Relaxed structures from a DFT study of the C40 VSi2(0001) / 7 F atoms per nm² / C40 VSi2(0001) junction

They can include metastable forms and reference structures, such as a clean host or a free molecule. Learned potentials proposed many of the starting structures, and made any amorphous part.

The stack (F5Si84V42), relaxed in r2SCAN under constraints:
131
Lattice="9.0595 0 0 -4.5298 7.8458 0 0 0 35" pbc="T T F"
Si 3.397 0.685 6.5
Si 7.927 0.685 6.5
V 1.132 1.961 6.5
V 5.662 1.961 6.5
Si -1.132 3.238 6.5
Si 3.397 3.238 6.5
Si 1.132 4.608 6.5
Si 5.662 4.608 6.5
V -1.132 5.884 6.5
V 3.397 5.884 6.5
Si -3.397 7.161 6.5
Si 1.132 7.161 6.5
V 2.265 0 8.609
V 6.795 0 8.609
Si -0.027 1.323 8.609
Si 4.503 1.323 8.609
Si 2.292 2.6 8.609
Si 6.822 2.6 8.609
V 0 3.923 8.609
V 4.53 3.923 8.609
Si -2.292 5.246 8.609
Si 2.238 5.246 8.609
Si 0.027 6.523 8.609
Si 4.557 6.523 8.609
V 9.051 0.002 10.721
Si 2.29 1.319 10.723
Si 6.818 1.322 10.739
Si -0.022 2.594 10.715
Si 4.51 2.595 10.72
V -2.263 3.92 10.706
V 2.267 3.921 10.712
Si 0.022 5.244 10.71
Si 4.542 5.253 10.698
Si -2.291 6.528 10.727
Si 2.231 6.531 10.727
V 0 7.841 10.717
Si 3.424 0.696 12.825
Si -1.131 3.231 12.799
Si 3.369 3.229 12.818
Si 1.138 4.623 12.808
Si 5.634 4.591 12.76
V -1.092 5.913 12.836
V 3.403 5.889 12.814
Si -3.414 7.157 12.829
Si 7.927 0.688 12.877
V 1.126 1.958 12.854
V 5.648 1.975 12.89
Si 1.161 7.176 12.861
V 4.52 3.885 14.821
Si -2.34 5.189 14.781
V -2.24 7.797 14.832
Si 6.8 2.685 14.948
V -0.026 3.872 14.867
Si 2.248 5.215 14.919
V 6.847 0.003 15.032
Si 0.074 1.199 15.007
Si 2.261 2.67 14.979
Si 4.534 6.406 15.04
Si 4.511 1.187 15.063
Si 0.125 6.545 15.093
F -0.222 6.282 16.68
F -0.173 3.867 16.773
F -2.44 7.455 16.847
V -1.084 2.091 17.047
Si 5.755 3.381 16.997
V 3.513 2.402 17.148
Si 5.682 0.852 17.191
Si 1.269 1.117 17.157
Si 3.486 7.309 17.188
F -2.542 4.899 17.338
F 2.477 4.172 17.376
Si 2.382 1.513 19.218
Si 6.881 1.582 19.22
Si 4.673 3.101 19.23
Si 2.233 6.775 19.232
V 0.043 0.32 19.278
Si 0.078 3.013 19.261
V -2.159 4.295 19.337
V 2.389 4.252 19.297
Si 0.057 5.595 19.335
Si 4.609 5.633 19.342
V 4.585 0.316 19.365
Si -2.121 6.855 19.414
Si 3.485 1.014 21.409
Si 8.009 1.009 21.37
V 1.229 2.287 21.36
V 5.748 2.286 21.354
Si -1.035 3.552 21.407
Si 3.486 3.566 21.394
Si 1.223 4.919 21.415
Si 5.756 4.938 21.423
V 3.467 6.207 21.429
Si -3.332 7.5 21.422
Si 1.212 7.471 21.413
V -1.043 6.197 21.519
V 2.358 0.324 23.523
V 6.89 0.327 23.514
Si 0.058 1.65 23.503
Si 4.598 1.652 23.511
Si 2.376 2.917 23.51
Si 6.9 2.918 23.512
V 0.076 4.248 23.525
V 4.607 4.244 23.522
Si -2.22 5.561 23.545
Si 2.325 5.562 23.527
Si 0.129 6.856 23.542
Si 4.633 6.851 23.525
V 0.086 0.323 25.63
V 4.616 0.323 25.63
Si 2.378 1.647 25.63
Si 6.907 1.647 25.63
Si 0.059 2.923 25.63
Si 4.589 2.923 25.63
V -2.179 4.246 25.63
V 2.351 4.246 25.63
Si 0.113 5.569 25.63
Si 4.643 5.569 25.63
Si -2.206 6.846 25.63
Si 2.324 6.846 25.63
Si 3.483 1.008 27.739
Si 8.013 1.008 27.739
V 1.218 2.285 27.739
V 5.748 2.285 27.739
Si -1.047 3.561 27.739
Si 3.483 3.561 27.739
Si 1.218 4.931 27.739
Si 5.748 4.931 27.739
V -1.047 6.208 27.739
V 3.483 6.208 27.739
Si -3.312 7.484 27.739
Si 1.218 7.484 27.739

The stack (F5Si84V42), relaxed in r2SCAN under constraints:
131
Lattice="9.0595 0 0 -4.5298 7.8458 0 0 0 35" pbc="T T F"
Si 3.397 0.685 6.5
Si 7.927 0.685 6.5
V 1.132 1.961 6.5
V 5.662 1.961 6.5
Si -1.132 3.238 6.5
Si 3.397 3.238 6.5
Si 1.132 4.608 6.5
Si 5.662 4.608 6.5
V -1.132 5.884 6.5
V 3.397 5.884 6.5
Si -3.397 7.161 6.5
Si 1.132 7.161 6.5
V 2.265 0 8.609
V 6.795 0 8.609
Si -0.027 1.323 8.609
Si 4.503 1.323 8.609
Si 2.292 2.6 8.609
Si 6.822 2.6 8.609
V 0 3.923 8.609
V 4.53 3.923 8.609
Si -2.292 5.246 8.609
Si 2.238 5.246 8.609
Si 0.027 6.523 8.609
Si 4.557 6.523 8.609
V 0.003 -0.001 10.708
V 4.531 0.002 10.711
Si 2.283 1.319 10.73
Si 6.833 1.321 10.704
Si -0.015 2.6 10.721
Si 4.494 2.605 10.703
V 2.265 3.927 10.715
V 6.79 3.922 10.71
Si 0.023 5.247 10.725
Si 4.556 5.248 10.723
Si -2.286 6.522 10.726
Si 2.247 6.52 10.72
Si 3.417 0.702 12.837
Si 7.93 0.688 12.83
V 5.66 1.957 12.755
Si -1.147 3.236 12.812
Si 3.411 3.249 12.828
Si 1.159 4.615 12.827
V 3.422 5.902 12.849
Si -3.4 7.16 12.826
Si 1.133 7.171 12.816
V 1.123 1.966 12.869
Si 5.665 4.618 12.852
V -1.145 5.884 12.861
V 6.737 0.027 14.894
Si 6.783 2.598 14.894
V 0.056 3.905 14.86
V 4.528 3.877 14.949
Si 2.231 5.275 14.938
Si 0.03 6.476 14.936
V -2.213 7.838 14.884
Si -0.045 1.269 15.047
Si 4.565 1.38 14.963
Si 2.334 2.551 14.954
Si 4.602 6.65 15.039
Si -2.266 5.088 15.076
F 4.264 6.324 16.643
Si 0.308 2.823 16.99
V 2.557 3.901 17.026
F 4.537 3.881 17.037
Si 0.272 5.222 17.025
Si -2.068 6.568 17.021
F 2.036 7.65 16.961
V 0.096 7.756 17.046
Si 2.503 1.288 17.053
F 6.759 2.396 17.419
F 8.344 0.586 18.007
Si 6.818 2.784 19.042
V 2.214 7.752 19.041
Si -2.226 5.16 19.09
Si 2.362 5.282 19.103
Si 4.581 1.282 19.153
Si 0.259 1.373 19.168
Si 2.361 2.588 19.15
V 0.11 3.849 19.195
V 4.571 3.897 19.173
Si -0.024 6.406 19.154
Si 4.706 6.37 19.233
V -2.211 7.755 19.206
Si 5.72 0.628 21.22
V -1.091 1.914 21.199
Si 3.455 4.565 21.246
V 1.201 5.832 21.248
Si 3.446 7.14 21.204
Si 1.202 0.602 21.294
V 3.464 1.908 21.273
Si 1.205 3.182 21.278
Si 5.709 3.184 21.268
Si -1.083 4.545 21.262
V -3.318 5.817 21.345
Si -1.071 7.101 21.284
Si 2.303 1.271 23.38
Si 6.828 1.269 23.356
Si 0.07 2.536 23.36
Si 4.62 2.542 23.377
V -2.209 3.868 23.384
V 2.322 3.868 23.372
Si 0.045 5.187 23.369
Si 4.546 5.185 23.382
Si -2.171 6.467 23.396
Si 2.359 6.474 23.357
V -4.473 7.783 23.371
V 0.074 7.795 23.366
Si 0.088 1.267 25.48
Si 4.618 1.267 25.48
Si 2.299 2.543 25.48
Si 6.829 2.543 25.48
V 0.061 3.867 25.48
V 4.591 3.867 25.48
Si -2.177 5.19 25.48
Si 2.353 5.19 25.48
Si 0.034 6.466 25.48
Si 4.564 6.466 25.48
V -2.204 7.79 25.48
V 2.326 7.79 25.48
Si 1.193 0.629 27.588
Si 5.723 0.629 27.588
V -1.071 1.905 27.588
V 3.458 1.905 27.588
Si 1.194 3.182 27.588
Si 5.723 3.182 27.588
Si -1.071 4.552 27.588
Si 3.458 4.552 27.588
V -3.336 5.828 27.588
V 1.193 5.828 27.588
Si -1.071 7.105 27.588
Si 3.458 7.105 27.588

The stack (F5Si82V41), relaxed in r2SCAN under constraints:
128
Lattice="9.0595 0 0 -4.5298 7.8458 0 0 0 35" pbc="T T F"
Si 3.397 0.685 6.5
Si 7.927 0.685 6.5
V 1.132 1.961 6.5
V 5.662 1.961 6.5
Si -1.132 3.238 6.5
Si 3.397 3.238 6.5
Si 1.132 4.608 6.5
Si 5.662 4.608 6.5
V -1.132 5.884 6.5
V 3.397 5.884 6.5
Si -3.397 7.161 6.5
Si 1.132 7.161 6.5
V 2.265 0 8.609
V 6.795 0 8.609
Si -0.027 1.323 8.609
Si 4.503 1.323 8.609
Si 2.292 2.6 8.609
Si 6.822 2.6 8.609
V 0 3.923 8.609
V 4.53 3.923 8.609
Si -2.292 5.246 8.609
Si 2.238 5.246 8.609
Si 0.027 6.523 8.609
Si 4.557 6.523 8.609
V 9.053 0.002 10.722
Si 2.285 1.327 10.722
Si 6.831 1.323 10.725
Si -0.017 2.597 10.725
Si 4.504 2.594 10.714
V -2.258 3.925 10.707
V 2.269 3.922 10.706
Si 0.038 5.242 10.698
Si 4.542 5.248 10.718
Si -2.309 6.528 10.702
Si 2.243 6.525 10.729
V -0.001 7.844 10.725
V -1.132 5.881 12.74
Si 3.394 0.678 12.836
V 5.666 1.959 12.818
Si -1.131 3.233 12.838
Si 3.411 3.245 12.808
Si 1.114 4.602 12.815
Si 5.662 4.596 12.81
Si -3.405 7.161 12.828
Si 7.923 0.678 12.865
V 1.149 1.971 12.872
V 3.393 5.867 12.86
Si 1.131 7.158 12.861
Si 4.53 1.229 14.945
Si -0.048 1.36 14.943
V 4.549 3.894 14.928
Si -2.223 5.235 14.877
Si -0.06 6.54 14.942
V -2.277 7.773 14.898
V 6.781 0.032 14.993
Si 2.373 2.683 14.984
Si 6.741 2.701 14.98
V -0.053 3.996 14.969
Si 2.209 5.201 14.971
Si 4.582 6.419 14.967
F 2.101 2.489 16.611
Si 7.435 1.509 16.935
F 4.555 3.807 16.929
F 0.026 4.003 16.932
Si 2.905 6.301 16.926
V -4.268 7.828 16.93
F -2.297 7.828 16.93
F -2.428 5.32 17.25
Si 4.47 1.27 18.919
Si 0.053 1.391 18.894
Si 6.739 2.609 18.89
V 4.478 3.814 18.892
V 0.019 3.916 18.933
Si -2.156 5.127 18.877
Si 2.212 5.108 18.881
Si 4.481 6.449 18.918
Si 0.001 6.581 18.916
V 2.252 7.778 18.868
V 2.254 0.037 18.963
Si 2.308 2.575 18.984
Si 1.125 0.648 21.033
Si 5.661 0.652 21
V 7.923 1.942 21.001
Si 5.644 3.207 21.046
Si 3.399 4.577 21.023
V 5.679 5.839 20.988
V 1.137 5.851 21.043
Si -1.136 7.132 21.025
Si 3.394 7.132 20.996
V 3.398 1.929 21.121
Si 1.133 3.214 21.051
Si -1.118 4.565 21.053
Si 6.773 1.284 23.132
Si 0.013 2.562 23.143
Si -0.025 5.215 23.147
Si 4.513 5.213 23.135
Si -2.244 6.482 23.138
Si 2.301 6.487 23.136
V -0.001 7.812 23.136
V 4.524 7.807 23.139
Si 2.222 1.282 23.159
Si 4.569 2.568 23.163
V 2.272 3.885 23.154
V 6.799 3.888 23.155
Si 0.027 1.287 25.252
Si 4.557 1.287 25.252
Si 2.238 2.563 25.252
Si 6.768 2.563 25.252
V 0 3.887 25.252
V 4.53 3.887 25.252
Si -2.237 5.21 25.252
Si 2.292 5.21 25.252
Si -0.026 6.486 25.252
Si 4.503 6.486 25.252
V -2.264 7.81 25.252
V 2.265 7.81 25.252
Si 1.133 0.649 27.361
Si 5.663 0.649 27.361
V 3.398 1.925 27.361
V 7.928 1.925 27.361
Si 1.133 3.202 27.361
Si 5.663 3.202 27.361
Si -1.132 4.572 27.361
Si 3.398 4.572 27.361
V 1.133 5.848 27.361
V 5.663 5.848 27.361
Si -1.132 7.125 27.361
Si 3.398 7.125 27.361

The stack (F5Si86V43), relaxed in r2SCAN under constraints:
134
Lattice="9.0595 0 0 -4.5298 7.8458 0 0 0 35" pbc="T T F"
Si 3.397 0.685 6.5
Si 7.927 0.685 6.5
V 1.132 1.961 6.5
V 5.662 1.961 6.5
Si -1.132 3.238 6.5
Si 3.397 3.238 6.5
Si 1.132 4.608 6.5
Si 5.662 4.608 6.5
V -1.132 5.884 6.5
V 3.397 5.884 6.5
Si -3.397 7.161 6.5
Si 1.132 7.161 6.5
V 2.265 0 8.609
V 6.795 0 8.609
Si -0.027 1.323 8.609
Si 4.503 1.323 8.609
Si 2.292 2.6 8.609
Si 6.822 2.6 8.609
V 0 3.923 8.609
V 4.53 3.923 8.609
Si -2.292 5.246 8.609
Si 2.238 5.246 8.609
Si 0.027 6.523 8.609
Si 4.557 6.523 8.609
V 4.524 0.002 10.72
Si 2.292 1.32 10.724
Si 6.824 1.329 10.703
Si -0.029 2.595 10.717
Si 4.498 2.601 10.713
V -2.258 3.919 10.714
V 2.265 3.924 10.718
Si 4.577 5.244 10.696
Si 0.013 5.253 10.716
Si -2.28 6.514 10.726
Si 2.232 6.524 10.701
V -4.521 7.844 10.713
Si 7.929 0.696 12.807
V 1.118 1.939 12.837
V 5.662 1.956 12.793
Si 3.401 3.259 12.831
Si 1.076 4.525 12.797
Si 5.659 4.614 12.822
V 3.417 5.885 12.75
Si -3.377 7.15 12.844
Si 1.124 7.182 12.806
Si 3.386 0.672 12.87
Si -1.135 3.226 12.862
V -1.132 5.884 12.878
Si 2.105 5.487 14.682
V 6.796 0.049 14.869
Si 4.537 1.394 14.942
Si 2.265 2.438 14.928
Si 6.75 2.66 14.939
V 4.557 3.927 14.926
Si 4.509 6.603 14.899
Si -0.016 1.233 14.99
Si -2.293 5.15 14.994
Si 0.011 6.539 15.012
V -0.02 3.927 15.067
V -2.291 7.808 15.065
F 2.844 4.629 15.89
F 2.376 7.806 16.846
F 4.671 3.805 16.89
V 4.89 0.113 17.087
Si 2.859 1.488 17.14
Si 0.996 3.067 17.128
Si 0.7 0.293 17.192
V 7.83 1.793 17.19
Si -1.584 4.221 17.17
Si 0.483 5.477 17.202
V 5.415 5.637 17.213
Si -1.653 6.822 17.224
F 5.817 1.881 17.535
F 3.492 5.834 17.623
V 1.32 1.852 19.222
V -0.969 5.758 19.285
Si 8.044 0.477 19.433
Si 3.599 0.554 19.373
Si -0.962 3.168 19.362
Si 1.359 4.47 19.352
Si 1.309 7.027 19.435
Si -3.231 7.085 19.373
V 5.81 1.759 19.477
Si 3.579 3.117 19.478
Si 5.762 4.372 19.455
V 3.559 5.712 19.508
Si 2.406 1.137 21.498
Si 6.965 1.118 21.538
Si 0.181 2.491 21.482
V -2.091 3.749 21.521
Si 0.15 5.044 21.489
Si -2.087 6.414 21.497
V -4.361 7.681 21.513
V 0.152 7.699 21.539
Si 4.698 2.469 21.552
V 2.415 3.779 21.56
Si 4.701 5.047 21.554
Si 2.427 6.399 21.565
Si 1.32 0.483 23.628
Si 5.846 0.477 23.642
V -0.971 1.809 23.626
V 3.553 1.805 23.639
Si 1.256 3.129 23.634
Si 5.803 3.133 23.639
Si -0.942 4.408 23.625
Si 3.584 4.399 23.646
V -3.229 5.731 23.631
V 1.288 5.726 23.643
Si -1.003 7.053 23.631
Si 3.541 7.06 23.64
Si 3.531 0.482 25.74
Si 8.061 0.482 25.74
V 1.293 1.805 25.74
V 5.823 1.805 25.74
Si -0.945 3.128 25.74
Si 3.585 3.128 25.74
Si 1.266 4.405 25.74
Si 5.796 4.405 25.74
V -0.972 5.728 25.74
V 3.558 5.728 25.74
Si -3.21 7.051 25.74
Si 1.32 7.051 25.74
Si 2.425 1.12 27.849
Si 6.955 1.12 27.849
Si 0.161 2.49 27.849
Si 4.69 2.49 27.849
V -2.104 3.767 27.849
V 2.425 3.767 27.849
Si 0.161 5.043 27.849
Si 4.69 5.043 27.849
Si -2.104 6.413 27.849
Si 2.425 6.413 27.849
V -4.369 7.689 27.849
V 0.161 7.689 27.849

The stack (F5Si84V42, net moment 20.6 μB), relaxed in r2SCAN under constraints:
131
Lattice="9.0595 0 0 -4.5298 7.8458 0 0 0 35" pbc="T T F"
Si 3.397 0.685 6.5
Si 7.927 0.685 6.5
V 1.132 1.961 6.5
V 5.662 1.961 6.5
Si -1.132 3.238 6.5
Si 3.397 3.238 6.5
Si 1.132 4.608 6.5
Si 5.662 4.608 6.5
V -1.132 5.884 6.5
V 3.397 5.884 6.5
Si -3.397 7.161 6.5
Si 1.132 7.161 6.5
V 2.265 0 8.609
V 6.795 0 8.609
Si -0.027 1.323 8.609
Si 4.503 1.323 8.609
Si 2.292 2.6 8.609
Si 6.822 2.6 8.609
V 0 3.923 8.609
V 4.53 3.923 8.609
Si -2.292 5.246 8.609
Si 2.238 5.246 8.609
Si 0.027 6.523 8.609
Si 4.557 6.523 8.609
V 4.527 -0.001 10.734
V 9.058 0 10.728
Si 2.295 1.319 10.73
Si 6.828 1.318 10.731
Si -0.023 2.595 10.712
Si 4.505 2.595 10.711
V 2.258 3.924 10.709
V 6.795 3.919 10.706
Si 0.015 5.25 10.726
Si 4.552 5.251 10.708
Si -2.287 6.523 10.733
Si 2.225 6.528 10.724
V 1.124 1.961 12.843
V 5.656 1.969 12.838
Si -1.134 3.237 12.808
Si 3.388 3.244 12.802
Si 1.131 4.611 12.817
Si 5.649 4.601 12.791
V 3.399 5.889 12.807
Si -3.386 7.166 12.844
Si 3.406 0.702 12.856
Si 7.926 0.687 12.869
V -1.142 5.887 12.881
Si 1.146 7.169 12.865
V 2.323 0.06 14.94
Si 2.243 2.695 14.898
Si 6.79 2.68 14.885
V -0.009 3.896 14.901
V 4.489 3.915 14.881
Si 2.25 5.23 14.92
Si 4.565 6.483 14.937
Si 0.048 1.249 15.009
Si 4.575 1.285 15.003
Si -2.367 5.168 14.978
Si 0.066 6.499 14.987
V 2.328 7.824 15.001
F -2.239 5.501 16.61
F -0.119 3.853 16.802
F 4.493 3.913 16.793
Si -0.996 7.349 17.042
Si 1.216 0.815 17.09
Si 5.725 0.808 17.107
V -1.068 2.027 17.142
V 3.464 2.172 17.102
Si 3.472 7.184 17.082
F 2.252 3.772 17.396
F 6.698 3.452 17.489
Si 2.356 1.141 19.183
Si 6.884 1.066 19.217
Si -2.156 6.345 19.25
Si 2.344 6.328 19.179
V 0.044 7.691 19.185
V 4.606 7.702 19.183
Si 0.137 2.563 19.285
Si 4.634 2.57 19.294
V -2.112 3.79 19.336
V 2.414 3.815 19.296
Si 0.098 5.119 19.277
Si 4.673 5.124 19.276
Si 3.523 0.58 21.322
Si 8.064 0.57 21.325
V 1.268 1.854 21.343
V 5.796 1.857 21.334
Si -3.288 7.059 21.331
Si 1.238 7.052 21.318
Si -0.999 3.129 21.392
Si 3.517 3.136 21.383
Si 1.255 4.505 21.377
Si 5.785 4.507 21.392
V -1.017 5.787 21.412
V 3.508 5.785 21.378
Si 0.092 1.211 23.462
Si 4.623 1.21 23.458
Si 2.413 2.482 23.477
Si 6.939 2.481 23.476
V 0.124 3.811 23.483
V 4.651 3.81 23.482
Si -2.17 5.135 23.489
Si 2.363 5.136 23.479
Si 0.163 6.42 23.472
Si 4.685 6.417 23.467
V -2.137 7.735 23.462
V 2.393 7.735 23.459
Si 2.414 1.212 25.585
Si 6.944 1.212 25.585
Si 0.095 2.488 25.585
Si 4.625 2.488 25.585
V -2.143 3.812 25.585
V 2.387 3.812 25.585
Si 0.149 5.135 25.585
Si 4.679 5.135 25.585
Si -2.17 6.411 25.585
Si 2.36 6.411 25.585
V -4.408 7.735 25.585
V 0.122 7.735 25.585
Si 3.52 0.574 27.693
Si 8.049 0.574 27.693
V 1.255 1.85 27.693
V 5.784 1.85 27.693
Si -1.01 3.127 27.693
Si 3.52 3.127 27.693
Si 1.255 4.497 27.693
Si 5.784 4.497 27.693
V -1.01 5.773 27.693
V 3.52 5.773 27.693
Si -3.275 7.05 27.693
Si 1.255 7.05 27.693

The stack (F5Si84V42, net moment 19.3 μB), relaxed in r2SCAN under constraints:
131
Lattice="9.0595 0 0 -4.5298 7.8458 0 0 0 35" pbc="T T F"
Si 3.397 0.685 6.5
Si 7.927 0.685 6.5
V 1.132 1.961 6.5
V 5.662 1.961 6.5
Si -1.132 3.238 6.5
Si 3.397 3.238 6.5
Si 1.132 4.608 6.5
Si 5.662 4.608 6.5
V -1.132 5.884 6.5
V 3.397 5.884 6.5
Si -3.397 7.161 6.5
Si 1.132 7.161 6.5
V 2.265 0 8.609
V 6.795 0 8.609
Si -0.027 1.323 8.609
Si 4.503 1.323 8.609
Si 2.292 2.6 8.609
Si 6.822 2.6 8.609
V 0 3.923 8.609
V 4.53 3.923 8.609
Si -2.292 5.246 8.609
Si 2.238 5.246 8.609
Si 0.027 6.523 8.609
Si 4.557 6.523 8.609
V 9.049 0.005 10.716
Si 2.275 1.329 10.737
Si 6.822 1.328 10.734
Si -0.011 2.595 10.737
Si 4.502 2.595 10.734
V -2.265 3.927 10.716
V 2.276 3.918 10.716
Si 0.043 5.239 10.698
Si 4.545 5.245 10.725
Si -2.308 6.529 10.698
Si 2.25 6.524 10.725
V 0 7.842 10.716
V -1.132 5.884 12.743
Si 3.402 0.681 12.817
Si -1.137 3.243 12.817
Si 1.145 4.618 12.799
Si 5.658 4.613 12.834
Si -3.41 7.151 12.799
Si 1.137 7.156 12.834
Si 7.916 0.683 12.857
V 1.132 1.961 12.947
V 5.662 1.962 12.864
Si 3.408 3.24 12.857
V 3.397 5.884 12.874
V 0.011 3.994 14.861
Si -2.188 5.185 14.859
Si -0.077 6.584 14.859
V -2.276 7.775 14.861
Si 4.483 1.322 14.983
Si 6.841 2.601 14.983
V 4.601 3.936 14.986
Si 2.298 5.136 14.979
Si 4.497 6.633 14.978
V 2.195 7.833 14.986
Si -0.108 1.302 15.058
Si 2.373 2.621 15.059
F 0.057 1.476 16.706
F 2.208 2.448 16.708
F 0.162 3.951 16.786
F -2.428 7.82 16.786
Si 5.744 0.712 17.12
Si 5.583 3.214 17.12
Si 3.475 4.644 17.084
V 0.97 5.783 17.055
V -3.233 5.987 17.054
Si 3.32 7.126 17.083
F -1.131 5.887 17.354
Si 7.957 0.698 19.185
V 5.665 1.963 19.207
Si 3.373 3.228 19.185
Si 5.674 4.556 19.177
V 3.4 5.886 19.182
Si 1.126 7.215 19.177
Si 3.382 0.712 19.262
V 1.135 1.963 19.292
Si -1.111 3.213 19.262
Si 1.112 4.512 19.272
V -1.13 5.886 19.288
Si -3.371 7.259 19.272
Si 6.796 1.27 21.326
Si 4.534 2.656 21.326
V 6.787 3.934 21.343
Si 4.529 5.2 21.315
Si 2.271 6.572 21.315
V 0.013 7.837 21.343
Si 2.272 1.295 21.368
Si -0.002 2.631 21.368
V 2.273 3.927 21.357
Si 0.01 5.208 21.359
Si -2.269 6.563 21.359
V 4.527 7.844 21.357
Si 1.161 0.636 23.463
Si 5.693 0.64 23.454
V 3.405 1.964 23.463
V 7.925 1.961 23.463
Si 1.109 3.289 23.463
Si 5.637 3.285 23.454
Si -1.105 4.56 23.461
Si 3.432 4.566 23.453
V -3.395 5.888 23.457
V 1.136 5.884 23.457
Si -1.155 7.211 23.461
Si 3.368 7.205 23.453
Si 3.373 0.64 25.57
Si 7.903 0.64 25.57
V 1.135 1.963 25.57
V 5.665 1.963 25.57
Si -1.103 3.286 25.57
Si 3.427 3.286 25.57
Si 1.108 4.562 25.57
Si 5.638 4.562 25.57
V -1.13 5.886 25.57
V 3.4 5.886 25.57
Si -3.368 7.209 25.57
Si 1.162 7.209 25.57
V 0.003 0.001 27.679
V 4.532 0.001 27.679
Si 2.268 1.278 27.679
Si 6.797 1.278 27.679
Si 0.003 2.648 27.679
Si 4.532 2.648 27.679
V -2.262 3.924 27.679
V 2.268 3.924 27.679
Si 0.003 5.201 27.679
Si 4.532 5.201 27.679
Si -2.262 6.571 27.679
Si 2.268 6.571 27.679

The stack (F5Si84V42, net moment 23.1 μB), relaxed in r2SCAN under constraints:
131
Lattice="9.0595 0 0 -4.5298 7.8458 0 0 0 35" pbc="T T F"
Si 3.397 0.685 6.5
Si 7.927 0.685 6.5
V 1.132 1.961 6.5
V 5.662 1.961 6.5
Si -1.132 3.238 6.5
Si 3.397 3.238 6.5
Si 1.132 4.608 6.5
Si 5.662 4.608 6.5
V -1.132 5.884 6.5
V 3.397 5.884 6.5
Si -3.397 7.161 6.5
Si 1.132 7.161 6.5
V 2.265 0 8.609
V 6.795 0 8.609
Si -0.027 1.323 8.609
Si 4.503 1.323 8.609
Si 2.292 2.6 8.609
Si 6.822 2.6 8.609
V 0 3.923 8.609
V 4.53 3.923 8.609
Si -2.292 5.246 8.609
Si 2.238 5.246 8.609
Si 0.027 6.523 8.609
Si 4.557 6.523 8.609
V 4.522 0.006 10.717
Si 2.281 1.325 10.731
Si 6.837 1.321 10.704
Si -0.023 2.598 10.737
Si 4.487 2.604 10.708
V -2.257 3.915 10.719
V 2.255 3.93 10.722
Si 0.019 5.247 10.739
Si 4.57 5.244 10.707
Si -2.284 6.518 10.735
Si 2.225 6.526 10.707
V -4.522 7.838 10.716
Si 3.384 0.674 12.841
Si 7.926 0.691 12.822
V 5.669 1.964 12.757
Si 3.392 3.251 12.825
Si 5.661 4.607 12.824
V 3.393 5.879 12.768
Si 1.133 7.175 12.819
V 1.13 1.961 12.878
Si -1.114 3.236 12.878
Si 1.128 4.606 12.868
V -1.134 5.89 12.892
Si -3.399 7.153 12.854
V 6.788 0.037 14.919
Si 4.563 1.309 14.856
Si 6.728 2.642 14.922
V 4.527 3.949 14.921
Si 2.289 5.21 14.918
Si 4.455 6.564 14.911
Si 0.015 1.259 15.026
Si 2.333 2.573 15.021
V 0.018 3.871 15.042
Si -2.239 5.151 15.027
Si 0.078 6.531 15.015
V -2.296 7.779 14.97
F 6.809 0.024 16.831
F 4.584 3.946 16.831
Si 1.068 3.037 17.11
V 5.534 5.757 17.143
Si -1.068 6.851 17.094
Si 0.847 0.472 17.158
V 7.773 1.819 17.161
Si -1.338 4.363 17.172
F 3.79 0.714 17.381
F 5.814 2.013 17.51
F 3.52 5.899 17.46
Si -3.186 7.199 19.244
Si 8.005 0.545 19.344
Si 3.525 0.645 19.332
V 1.247 1.934 19.284
Si -0.954 3.253 19.279
Si 1.311 4.536 19.257
Si 5.754 4.505 19.34
V -1.008 5.86 19.284
Si 1.236 7.053 19.346
V 5.817 1.887 19.406
Si 3.531 3.155 19.385
V 3.529 5.777 19.359
Si 2.379 1.221 21.443
Si 0.135 2.58 21.412
V -2.136 3.843 21.42
Si 0.13 5.127 21.403
Si 4.66 5.133 21.447
Si -2.132 6.503 21.405
Si 2.387 6.475 21.447
V -4.398 7.765 21.411
Si 6.932 1.199 21.462
Si 4.652 2.558 21.478
V 2.383 3.847 21.473
V 0.121 7.782 21.476
Si 1.278 0.568 23.548
V -1.003 1.893 23.547
Si -0.978 4.497 23.541
V -3.267 5.815 23.545
Si -1.046 7.136 23.549
Si 3.502 7.137 23.547
Si 5.817 0.565 23.562
V 3.521 1.894 23.57
Si 1.222 3.215 23.553
Si 5.773 3.218 23.557
Si 3.556 4.489 23.558
V 1.255 5.816 23.554
Si 3.496 0.569 25.664
Si 8.026 0.569 25.664
V 1.258 1.892 25.664
V 5.788 1.892 25.664
Si -0.98 3.216 25.664
Si 3.55 3.216 25.664
Si 1.231 4.492 25.664
Si 5.761 4.492 25.664
V -1.007 5.815 25.664
V 3.523 5.815 25.664
Si -3.245 7.138 25.664
Si 1.285 7.138 25.664
Si 2.39 1.207 27.773
Si 6.92 1.207 27.773
Si 0.125 2.577 27.773
Si 4.655 2.577 27.773
V -2.139 3.854 27.773
V 2.39 3.854 27.773
Si 0.125 5.13 27.773
Si 4.655 5.13 27.773
Si -2.139 6.5 27.773
Si 2.39 6.5 27.773
V -4.404 7.777 27.773
V 0.125 7.777 27.773
